Relaxed structures from a DFT study of these cases:
- Hf on In's site near the interface of amorphous Al2O3 on amorphous In3GaZn2O8
- Hf on In's site with added H near the interface of amorphous Al2O3 on amorphous In3GaZn2O8

They can include metastable forms and reference structures, such as a clean host or a free molecule. Learned potentials proposed many of the starting structures, and made any amorphous part.

A periodic cell (Al52Ga10HfIn29O158Zn20, net moment 1 μB), relaxed in HSE06:
270
Lattice="11 0 0 0 11 0 0 0 26.1985" pbc="T T T"
O 7.541 9.472 0.233
O 0.334 10.06 0.194
In 8.236 3.534 0.398
O 5.526 7.184 0.59
In 2.585 3.757 0.652
Zn 6.941 0.235 0.799
Zn 3.605 0.342 0.772
O 9.244 5.18 1.009
Ga 5.739 5.305 1.037
O 5.995 3.2 1.125
In 3.463 7.471 1.094
O 1.31 7.711 1.13
In 9.383 9.091 1.074
O 3.869 5.229 1.407
In 0.107 6.005 1.421
Zn 0.058 2.428 1.605
O 9.187 2.268 1.7
O 3.271 9.672 1.739
O 3.299 2.042 1.909
Zn 1.334 9.712 1.945
O 1.049 3.989 2.266
O 5.856 0.143 2.414
O 9.462 7.496 2.401
O 0.865 0.803 2.55
O 8.858 10.511 2.559
O 6.528 5.671 2.74
Zn 8.467 5.738 2.711
In 5.361 2.139 2.764
O 3.91 7.268 3.149
Zn 4.129 5.182 3.415
Ga 10.331 0.1 3.479
Ga 2.343 1.545 3.466
Zn 8.879 2.723 3.534
O 0.571 6.508 3.611
O 0.248 9.449 3.628
In 4.253 9.441 3.585
O 7.166 1.974 3.939
O 9.439 4.508 4.014
Ga 10.204 7.74 4.111
In 7.252 10.708 4.132
O 4.727 3.509 4.173
O 6.139 8.933 4.168
O 3.492 0.335 4.286
In 0.646 4.441 4.313
Zn 2.316 7.105 4.302
O 10.045 1.485 4.6
In 6.426 6.913 4.581
O 2.669 5.273 4.832
O 1.77 2.586 4.878
O 8.54 7.148 5
O 2.946 8.695 5.244
Zn 1.189 9.498 5.375
In 6.303 2.896 5.603
O 8.788 10.186 5.6
O 6.841 5.008 5.681
O 10.835 8.116 5.896
Zn 4.292 0.525 6.036
O 6.304 0.503 5.95
In 8.95 5 6.046
In 3.113 3.89 6.216
O 0.095 4.863 6.289
O 5.208 6.99 6.311
In 9.154 1.066 6.464
Zn 1.167 1.594 6.514
O 4.512 2.403 6.616
O 8.104 2.957 6.748
In 8.864 8.421 6.825
O 1.191 10.66 6.869
Zn 0.36 6.584 7.063
In 3.873 8.254 7.145
Zn 5.857 5.481 7.32
O 10.605 1.998 7.504
O 9.326 6.439 7.641
O 4.325 10.299 7.626
O 2.117 2.837 7.75
O 1.779 7.764 7.881
In 6.443 10.798 7.94
O 7.181 8.815 8.01
O 4.166 4.724 8.097
Ga 0.918 9.476 8.215
O 8.347 0.584 8.388
In 3.993 2.552 8.701
In 7.77 2.768 8.845
O 10.173 9.158 8.811
O 5.93 1.681 8.938
O 6.81 4.825 8.949
In 0.359 3.012 9.095
Zn 8.637 5.591 9.244
O 4.372 8.052 9.29
O 9.433 3.841 9.71
Zn 2.224 7.525 9.826
O 1.826 9.673 9.822
In 3.954 10.153 9.816
In 6.554 8.156 9.865
O 3.248 1.101 10.015
In 4.842 5.209 10.05
In 9.259 0.073 10.169
O 10.839 1.34 10.375
O 1.793 3.749 10.398
O 8.47 7.191 10.423
Ga 10.124 8.055 10.351
O 6.02 10.14 10.419
Zn 1.483 0.444 10.666
O 4.605 3.272 10.725
O 0.501 6.909 10.651
Zn 5.95 1.723 10.946
O 7.949 1.678 10.888
O 3.187 6.345 11.09
O 5.934 6.544 11.22
O 9.845 9.513 11.539
Ga 2.961 2.771 11.559
In 1.384 5.299 11.84
In 9.227 2.949 11.857
O 3.594 9.426 11.979
Zn 7.838 6.381 12.159
O 2.09 1.3 12.332
Hf 4.381 7.583 12.258
O 10.836 3.974 12.454
O 7.954 4.527 12.632
Zn 5.729 10.363 12.626
O 5.332 1.209 12.698
O 2.883 4.105 12.84
O 6.085 8.491 12.819
O 10.017 1.408 13.33
Ga 9.912 8.967 13.314
O 8.645 7.613 13.495
Ga 0.831 1.462 13.62
In 2.409 9.513 13.664
O 0.629 8.381 13.756
O 0.86 5.68 13.996
O 3.541 7.457 13.981
Ga 5.901 2.01 14.224
Al 10.952 4.215 14.175
O 5.671 3.856 14.261
Al 7.51 4.188 14.302
Zn 3.836 4.428 14.384
O 7.701 2.398 14.492
In 7.118 8.51 14.634
O 1.321 10.978 14.609
O 6.424 10.477 14.657
O 0.947 2.893 14.761
O 9.434 9.922 14.844
Al 0.717 7.078 14.961
O 9.45 4.472 15.077
In 9.148 1.071 15.227
O 7.276 5.674 15.375
O 3.041 9.343 15.671
O 5.252 1.545 15.945
O 4.05 5.75 15.923
O 10.182 7.244 15.867
Al 3.644 7.605 15.866
Al 8.96 5.947 15.977
O 5.619 7.661 15.961
O 1.927 6.863 16.186
Al 6.175 0.049 16.289
O 3.02 3.515 16.293
Al 9.761 8.957 16.324
Al 1.831 10.513 16.295
Al 5.765 5.832 16.409
Al 1.228 2.638 16.524
O 8.073 8.467 16.641
O 10.393 2.059 16.699
Al 2.381 5.181 16.704
O 7.846 0.391 16.808
O 2.062 1.137 16.893
O 0.291 9.703 16.946
Al 4.546 2.849 16.967
O 0.654 4.321 17.04
O 5.737 4.165 17.237
Al 9.776 3.58 17.389
O 5.495 9.835 17.377
Al 6.529 8.261 17.503
O 8.887 5.161 17.56
O 8.043 2.885 17.835
O 3.834 7.757 17.857
O 6.612 6.401 17.974
Al 7.262 4.45 18.128
O 2.592 10.246 18.19
Al 4.092 9.405 18.349
Al 7.914 1.231 18.356
O 4.202 2.03 18.466
O 2.537 5.316 18.454
Al 2.537 1.138 18.72
Al 0.83 9.626 18.683
O 1.428 2.589 18.797
Al 2.697 6.972 18.958
Al 1.091 4.386 19.08
O 6.462 0.615 19.164
O 10.202 3.507 19.181
O 1.318 8.009 19.168
O 6.793 8.547 19.252
O 10.147 9.111 19.28
O 9.331 0.897 19.367
O 0.027 5.774 19.442
O 0.798 0.224 19.548
Al 10.886 1.866 19.53
Al 7.193 6.816 19.701
O 7.484 4.761 19.877
Al 9.421 5.059 19.942
Al 10.647 7.455 19.911
Al 5.067 1.559 19.977
O 8.907 6.828 20.024
O 4.51 9.383 20.133
Al 6.358 10.011 20.293
Al 9.466 10.372 20.266
O 3.336 0.894 20.402
O 3.42 6.8 20.551
O 1.817 4.337 20.9
O 5.912 6.411 20.878
O 5.899 2.854 20.972
O 7.954 10.231 21.059
O 0.436 1.921 21.266
Al 6.115 4.655 21.329
Al 4.809 7.787 21.302
O 5.55 0.389 21.381
Al 0.943 0.21 21.465
O 2.055 9.838 21.538
Al 3.772 10.496 21.482
O 9.82 4.658 21.621
Al 2.922 5.518 21.645
O 0.126 7.449 21.622
O 10.397 10.431 21.734
O 6.145 8.82 21.951
Al 1.349 3.121 22.087
O 4.337 4.59 22.208
Al 6.496 1.697 22.31
Al 1.672 8.175 22.387
Al 0.084 5.777 22.516
O 3.599 8.3 22.576
Al 7.526 9.605 22.65
O 8.151 2.318 22.692
O 7.157 4.873 22.831
O 1.86 6.326 22.797
O 2.734 2.436 23.009
Al 8.804 4.135 22.978
O 0.609 4.069 23.328
O 3.954 10.937 23.284
O 1 0.431 23.422
Al 10.419 10.014 23.427
O 6.993 0.103 23.546
Al 4.121 3.411 23.513
O 8.945 8.922 23.457
O 5.561 2.396 23.683
O 9.77 5.906 23.743
Al 2.627 0.878 23.876
O 0.71 8.82 23.852
O 4.969 6.459 24.054
Al 6.512 5.782 24.229
Al 4.102 7.922 24.207
Al 8.551 1.553 24.262
Al 5.384 10.819 24.333
Al 9.204 7.399 24.402
O 9.813 0.338 24.553
O 9.328 3.375 24.596
O 7.509 7.139 24.821
O 5.345 9.116 24.799
Al 0.063 3.833 24.965
O 3.992 3.393 25.293
O 2.777 8.051 25.339
Al 0.515 0.595 25.354
O 2.332 0.613 25.548
O 7.445 1.803 25.636
Al 5.667 2.582 25.583
O 6.574 4.644 25.578
Al 0.977 8.409 25.615
O 5.17 0.768 25.819
O 0.43 2.313 25.844
O 10.217 7.786 25.778
Al 6.504 8.229 25.808
O 1.011 4.925 25.969

A periodic cell (Al52Ga10HHfIn29O158Zn20, charge +2), relaxed in r2SCAN:
271
Lattice="11 0 0 0 11 0 0 0 26.1985" pbc="T T T"
O 0.323 10.074 0.216
O 7.521 9.474 0.257
In 8.249 3.516 0.384
In 2.544 3.762 0.637
O 5.551 7.148 0.626
Zn 6.907 0.228 0.836
Zn 3.574 0.364 0.768
O 9.201 5.198 1.016
Ga 5.727 5.263 1.055
In 3.475 7.456 1.09
In 9.377 9.121 1.088
O 5.971 3.198 1.174
O 1.32 7.737 1.178
O 3.847 5.221 1.424
In 0.065 6.048 1.403
Zn 0.041 2.467 1.615
O 9.176 2.262 1.736
O 3.257 9.691 1.722
O 3.291 2.054 1.927
Zn 1.324 9.722 1.956
O 1.026 4.015 2.283
O 9.391 7.521 2.442
O 5.824 0.12 2.474
O 0.852 0.814 2.543
O 8.813 10.548 2.571
Zn 8.427 5.75 2.705
In 5.32 2.147 2.822
O 6.494 5.634 2.796
O 3.951 7.282 3.159
Zn 4.128 5.216 3.415
Ga 10.301 0.153 3.456
Ga 2.321 1.549 3.464
Zn 8.836 2.775 3.541
In 4.303 9.507 3.519
O 0.518 6.538 3.63
O 0.195 9.477 3.631
O 7.143 1.991 3.983
O 9.404 4.548 4.034
Ga 10.159 7.775 4.14
Zn 2.273 7.148 4.179
In 7.253 10.711 4.169
O 3.508 0.379 4.304
O 4.686 3.554 4.251
In 0.617 4.464 4.323
O 6.128 8.938 4.258
O 10.04 1.539 4.595
In 6.4 6.905 4.598
O 2.641 5.346 4.838
O 1.753 2.594 4.878
O 8.523 7.17 5.078
O 2.897 8.74 5.129
Zn 1.145 9.554 5.34
O 8.811 10.198 5.612
In 6.309 2.888 5.679
O 6.808 5.025 5.749
O 10.851 8.152 5.94
O 6.273 0.487 5.985
Zn 4.268 0.486 6.081
In 3.167 3.868 6.099
In 8.934 5.059 6.071
O 0.074 4.852 6.33
O 5.25 7.039 6.407
In 9.185 1.098 6.457
Zn 1.236 1.582 6.515
O 4.49 2.367 6.635
O 8.172 3.002 6.759
In 8.862 8.461 6.885
O 1.396 10.641 6.872
Zn 0.381 6.592 7.04
In 3.795 8.281 6.964
Zn 5.869 5.513 7.404
O 10.707 1.777 7.61
O 2.125 2.923 7.696
O 9.378 6.494 7.7
O 4.315 10.185 7.688
O 1.868 7.771 7.9
In 6.439 10.832 7.994
O 4.214 4.775 8.19
O 7.285 8.886 8.193
Ga 0.986 9.505 8.222
O 8.361 0.622 8.351
In 3.98 2.633 8.721
O 5.957 1.81 8.828
O 10.232 9.203 8.829
In 7.809 2.811 8.865
O 6.869 4.883 9.027
In 0.423 3.04 9.056
Zn 8.691 5.625 9.277
O 9.514 3.871 9.675
Zn 2.119 7.481 9.851
O 4.712 8.051 9.946
O 1.854 9.626 9.873
In 3.978 10.135 9.894
O 3.234 1.102 9.985
In 9.341 0.085 10.072
In 4.96 5.18 10.15
In 6.768 8.481 10.187
O 6.068 10.502 10.269
O 1.885 3.684 10.39
Ga 10.108 8.047 10.353
O 10.867 1.395 10.458
O 8.437 7.186 10.503
O 0.42 6.831 10.602
Zn 1.496 0.445 10.682
O 8.013 1.66 10.836
O 4.692 3.207 10.761
Zn 6.021 1.556 10.855
O 3.113 6.362 11.062
O 9.794 9.511 11.514
Ga 3.05 2.679 11.563
In 9.371 2.864 11.79
In 1.447 5.238 11.826
O 5.856 6.104 11.794
Hf 4.456 7.538 12.123
O 3.728 9.582 12.053
Zn 7.836 6.249 12.206
O 2.13 1.242 12.363
O 10.912 3.961 12.461
O 6.261 8.608 12.461
O 8.049 4.385 12.602
O 5.343 1.268 12.677
O 2.986 4.057 12.808
Zn 5.515 10.39 12.756
H 5.587 4.114 13.064
Ga 9.914 8.938 13.288
O 10.026 1.403 13.354
O 8.668 7.539 13.482
Ga 0.853 1.427 13.639
In 2.43 9.508 13.645
O 0.637 8.342 13.672
O 3.6 7.554 13.9
O 5.659 3.884 14.009
O 1 5.634 14.019
Ga 5.957 1.974 14.206
Al 0.026 4.205 14.184
Al 7.774 4.172 14.315
Zn 3.643 4.412 14.467
In 7.118 8.491 14.521
O 7.695 2.416 14.615
O 6.326 10.425 14.635
O 1.266 10.924 14.615
O 0.987 2.864 14.773
O 9.392 9.88 14.813
Al 0.755 7.073 14.919
O 9.494 4.527 15.018
In 9.182 1.033 15.256
O 7.287 5.626 15.32
O 3.069 9.362 15.664
O 10.233 7.237 15.832
Al 3.669 7.624 15.808
O 5.246 1.565 15.899
O 4.054 5.753 15.861
O 5.643 7.659 15.884
Al 8.956 6.005 15.976
O 1.953 6.901 16.164
Al 6.138 0.034 16.279
O 3.023 3.535 16.287
Al 9.771 8.93 16.309
Al 1.838 10.497 16.296
Al 5.774 5.831 16.357
Al 1.229 2.627 16.558
O 8.092 8.36 16.587
O 10.397 2.058 16.708
Al 2.341 5.209 16.71
O 7.823 0.348 16.786
O 2.091 1.128 16.873
O 0.281 9.703 16.937
Al 4.532 2.837 16.973
O 0.643 4.332 17.011
O 5.749 4.141 17.139
Al 9.774 3.573 17.419
O 5.491 9.811 17.357
O 8.873 5.144 17.515
Al 6.54 8.244 17.47
O 8.036 2.858 17.828
O 3.866 7.733 17.837
O 6.594 6.381 17.936
Al 7.251 4.43 18.1
O 2.593 10.223 18.181
Al 7.901 1.2 18.348
Al 4.098 9.382 18.348
O 2.536 5.312 18.45
O 4.201 2.017 18.46
Al 2.527 1.109 18.723
Al 0.826 9.608 18.68
O 1.418 2.583 18.753
Al 2.72 6.969 18.956
Al 1.105 4.38 19.115
O 6.447 0.586 19.157
O 10.19 3.492 19.196
O 1.322 7.989 19.155
O 6.81 8.538 19.223
O 10.145 9.094 19.277
O 9.324 0.867 19.354
O 0.809 0.219 19.532
Al 10.876 1.845 19.526
O 0.019 5.751 19.454
Al 7.189 6.803 19.683
O 7.475 4.745 19.852
Al 10.647 7.438 19.916
Al 5.06 1.539 19.979
Al 9.411 5.043 19.975
O 8.901 6.813 20.024
O 4.515 9.361 20.134
Al 6.359 9.985 20.297
Al 9.451 10.345 20.271
O 3.335 0.874 20.4
O 3.419 6.787 20.555
O 1.83 4.309 20.894
O 5.91 6.398 20.864
O 5.89 2.841 20.964
O 7.946 10.214 21.077
O 0.434 1.911 21.254
Al 6.1 4.645 21.324
Al 4.808 7.768 21.311
O 5.547 0.368 21.392
Al 0.938 0.198 21.466
O 2.049 9.824 21.54
Al 3.771 10.474 21.497
O 0.123 7.436 21.629
O 9.798 4.647 21.655
Al 2.922 5.504 21.65
O 10.394 10.414 21.734
O 6.148 8.793 21.964
Al 1.354 3.098 22.092
O 4.34 4.58 22.21
Al 6.468 1.686 22.305
Al 1.669 8.162 22.398
Al 0.085 5.767 22.548
O 3.601 8.293 22.583
O 8.136 2.264 22.688
Al 7.53 9.572 22.67
O 7.152 4.844 22.828
O 1.867 6.313 22.806
O 2.743 2.412 23.001
Al 8.766 4.038 22.962
O 0.624 4.052 23.33
O 3.952 10.915 23.308
O 0.984 0.424 23.427
Al 10.425 10.005 23.435
Al 4.115 3.402 23.521
O 8.953 8.902 23.486
O 7.006 0.08 23.59
O 5.557 2.383 23.696
O 9.841 5.901 23.822
Al 2.618 0.863 23.883
O 0.711 8.808 23.871
O 4.972 6.436 24.075
Al 6.518 5.752 24.237
Al 4.103 7.901 24.213
Al 8.473 1.451 24.264
Al 9.221 7.382 24.442
Al 5.378 10.796 24.369
O 9.8 0.317 24.576
O 9.299 3.362 24.595
O 7.52 7.105 24.849
O 5.344 9.089 24.825
Al 0.023 3.879 24.954
O 3.977 3.389 25.306
Al 0.489 0.623 25.371
O 2.775 8.037 25.35
O 2.306 0.638 25.561
Al 5.657 2.589 25.607
O 6.551 4.588 25.578
Al 0.982 8.413 25.635
O 7.426 1.776 25.675
O 10.227 7.77 25.838
Al 6.512 8.201 25.829
O 5.158 0.761 25.851
O 0.413 2.353 25.86
O 0.983 4.966 25.971

A periodic cell (Al52Ga10HHfIn29O158Zn20), relaxed in r2SCAN:
271
Lattice="11 0 0 0 11 0 0 0 26.1985" pbc="T T T"
O 0.331 10.071 0.214
O 7.535 9.472 0.252
In 8.241 3.518 0.389
In 2.552 3.762 0.636
O 5.547 7.161 0.621
Zn 6.919 0.231 0.819
Zn 3.584 0.354 0.78
O 9.222 5.189 1.006
Ga 5.732 5.272 1.046
In 3.475 7.467 1.106
In 9.392 9.115 1.089
O 5.97 3.198 1.151
O 1.322 7.737 1.164
O 3.854 5.23 1.415
In 0.086 6.04 1.421
Zn 0.046 2.45 1.618
O 9.18 2.257 1.718
O 3.274 9.684 1.741
O 3.29 2.058 1.91
Zn 1.339 9.72 1.96
O 1.037 4.005 2.272
O 5.843 0.127 2.442
O 9.445 7.503 2.425
O 0.864 0.815 2.547
O 8.853 10.533 2.573
Zn 8.456 5.74 2.71
In 5.332 2.139 2.801
O 6.524 5.644 2.758
O 3.944 7.282 3.169
Zn 4.138 5.211 3.415
Ga 10.333 0.121 3.488
Ga 2.331 1.568 3.465
Zn 8.87 2.76 3.538
O 0.575 6.541 3.629
O 0.248 9.466 3.638
In 4.291 9.478 3.572
O 7.166 1.994 3.939
O 9.447 4.536 4.018
Ga 10.197 7.76 4.138
O 4.715 3.549 4.205
O 6.165 8.941 4.197
In 7.272 10.723 4.151
O 3.526 0.387 4.268
In 0.654 4.466 4.321
Zn 2.319 7.153 4.295
O 10.055 1.524 4.593
In 6.427 6.912 4.576
O 2.67 5.322 4.823
O 1.774 2.607 4.884
O 8.547 7.164 5.037
O 2.962 8.738 5.235
Zn 1.197 9.521 5.378
In 6.323 2.898 5.636
O 8.832 10.189 5.595
O 6.853 5.022 5.682
O 10.857 8.139 5.917
Zn 4.283 0.532 6.036
O 6.313 0.514 5.954
In 8.968 5.031 6.064
In 3.158 3.924 6.183
O 0.123 4.881 6.313
O 5.208 6.998 6.309
In 9.204 1.075 6.468
Zn 1.207 1.621 6.531
O 4.508 2.404 6.6
O 8.165 2.982 6.721
In 8.88 8.446 6.877
O 1.203 10.688 6.869
Zn 0.407 6.607 7.072
In 3.903 8.292 7.153
Zn 5.892 5.521 7.328
O 10.647 2.008 7.535
O 4.284 10.341 7.602
O 2.139 2.893 7.733
O 9.383 6.467 7.659
O 1.815 7.789 7.894
In 6.436 10.823 7.966
O 4.197 4.769 8.089
O 7.203 8.809 8.079
Ga 0.963 9.498 8.225
O 8.383 0.583 8.357
In 4.017 2.601 8.696
O 5.984 1.814 8.832
In 7.836 2.808 8.834
O 10.212 9.19 8.817
O 6.874 4.845 8.906
In 0.412 3.082 9.098
Zn 8.659 5.648 9.258
O 4.365 8.112 9.313
O 9.481 3.898 9.699
In 3.939 10.181 9.848
Zn 2.366 7.536 9.85
O 1.82 9.713 9.859
O 3.247 1.15 10.008
In 6.64 8.337 10.048
In 9.322 0.085 10.127
In 4.92 5.197 10.053
O 6.028 10.425 10.112
O 10.858 1.413 10.396
O 1.881 3.784 10.392
O 8.57 7.229 10.431
Ga 10.224 8.073 10.37
O 0.623 6.942 10.636
Zn 1.484 0.487 10.677
O 4.678 3.257 10.72
Zn 6.002 1.566 10.846
O 7.994 1.669 10.841
O 6.058 6.523 11.128
O 3.318 6.371 11.164
O 9.894 9.548 11.524
Ga 3.042 2.755 11.555
In 9.278 2.932 11.838
In 1.469 5.321 11.859
O 3.736 9.47 12.039
Zn 7.893 6.321 12.103
O 6.28 8.758 12.242
O 2.127 1.304 12.335
Hf 4.593 7.531 12.322
O 10.868 4.018 12.424
O 7.987 4.494 12.611
O 5.333 1.286 12.667
O 2.926 4.079 12.849
Zn 5.555 10.432 12.78
O 10.029 1.408 13.291
Ga 9.879 8.989 13.306
O 8.65 7.591 13.439
Ga 0.846 1.452 13.605
H 5.855 6.751 13.609
In 2.417 9.469 13.645
O 0.601 8.366 13.722
O 0.925 5.668 14.012
O 3.524 7.549 13.983
Ga 5.888 2.106 14.188
Al 10.96 4.23 14.156
O 5.704 3.928 14.268
Al 7.564 4.217 14.306
Zn 3.884 4.551 14.334
O 7.705 2.404 14.477
In 6.929 8.214 14.453
O 6.25 10.205 14.636
O 1.302 10.954 14.579
O 0.924 2.885 14.747
O 9.438 9.95 14.824
Al 0.718 7.084 14.951
O 9.449 4.506 15.051
In 9.158 1.069 15.207
O 7.287 5.671 15.426
O 3.016 9.35 15.704
O 5.237 1.507 15.87
O 4.02 5.735 15.91
O 10.189 7.244 15.853
Al 3.618 7.613 15.884
Al 8.96 5.968 16.021
O 5.561 7.633 16.028
O 1.908 6.863 16.2
Al 6.119 10.965 16.21
O 2.99 3.488 16.309
Al 9.711 8.951 16.288
Al 1.785 10.499 16.276
Al 5.739 5.806 16.426
Al 1.227 2.627 16.508
O 8.047 8.392 16.579
O 7.784 0.356 16.742
O 10.383 2.039 16.695
Al 2.362 5.163 16.695
O 2.037 1.114 16.882
Al 4.526 2.805 16.933
O 0.248 9.698 16.942
O 0.628 4.3 17.048
O 5.71 4.129 17.234
Al 9.768 3.556 17.402
O 5.473 9.827 17.395
Al 6.532 8.257 17.486
O 8.887 5.139 17.584
O 8.025 2.855 17.81
O 3.8 7.741 17.876
O 6.598 6.362 17.995
Al 7.242 4.423 18.13
O 2.562 10.232 18.219
Al 7.883 1.188 18.307
O 4.197 1.973 18.434
Al 4.066 9.389 18.355
O 2.522 5.294 18.451
Al 2.522 1.109 18.711
Al 0.796 9.602 18.676
O 1.414 2.559 18.809
Al 2.669 6.951 18.965
Al 1.085 4.36 19.087
O 6.457 0.589 19.177
O 10.178 3.474 19.195
O 1.288 7.988 19.176
O 6.805 8.54 19.244
O 9.3 0.863 19.338
O 10.114 9.082 19.289
Al 10.861 1.835 19.532
O 0.015 5.743 19.466
O 0.759 0.193 19.563
Al 7.181 6.808 19.699
O 7.472 4.714 19.888
Al 10.627 7.431 19.924
Al 5.052 1.534 19.962
Al 9.404 5.027 19.957
O 8.89 6.798 20.048
O 4.506 9.361 20.145
Al 6.354 9.995 20.29
Al 9.444 10.352 20.269
O 3.322 0.88 20.405
O 3.397 6.785 20.56
O 1.815 4.307 20.903
O 5.899 6.395 20.875
O 5.868 2.834 20.965
O 7.939 10.217 21.083
O 0.406 1.899 21.276
Al 6.103 4.638 21.315
Al 4.795 7.771 21.305
O 5.534 0.364 21.394
Al 0.921 0.187 21.462
Al 3.761 10.482 21.491
O 9.798 4.637 21.648
O 0.113 7.431 21.638
O 2.044 9.824 21.556
Al 2.911 5.497 21.651
O 10.376 10.409 21.747
O 6.139 8.785 21.977
Al 1.341 3.092 22.088
O 4.332 4.577 22.213
Al 6.462 1.681 22.295
Al 1.665 8.153 22.399
Al 0.078 5.756 22.538
O 3.592 8.28 22.589
O 8.129 2.265 22.683
Al 7.524 9.569 22.668
O 7.147 4.841 22.828
O 1.858 6.305 22.812
O 2.732 2.403 23.003
Al 8.765 4.043 22.957
O 0.617 4.044 23.334
O 3.944 10.909 23.308
O 0.975 0.412 23.446
Al 10.419 10.002 23.444
Al 4.108 3.394 23.512
O 8.947 8.899 23.489
O 7.002 0.078 23.585
O 5.552 2.377 23.689
O 9.826 5.892 23.812
Al 2.611 0.854 23.886
O 0.708 8.802 23.872
O 4.968 6.433 24.084
Al 6.516 5.756 24.23
Al 4.104 7.901 24.216
Al 8.479 1.462 24.26
Al 9.219 7.378 24.437
Al 5.375 10.796 24.36
O 9.792 0.315 24.584
O 9.297 3.353 24.59
O 7.518 7.107 24.845
O 5.348 9.091 24.823
Al 0.021 3.873 24.959
O 3.978 3.391 25.296
Al 0.491 0.618 25.372
O 2.781 8.046 25.353
O 2.312 0.635 25.568
Al 5.652 2.584 25.597
O 6.56 4.599 25.572
Al 0.985 8.409 25.633
O 7.423 1.778 25.664
O 5.153 0.76 25.839
O 10.227 7.772 25.826
Al 6.516 8.207 25.828
O 0.413 2.347 25.857
O 0.988 4.964 25.967
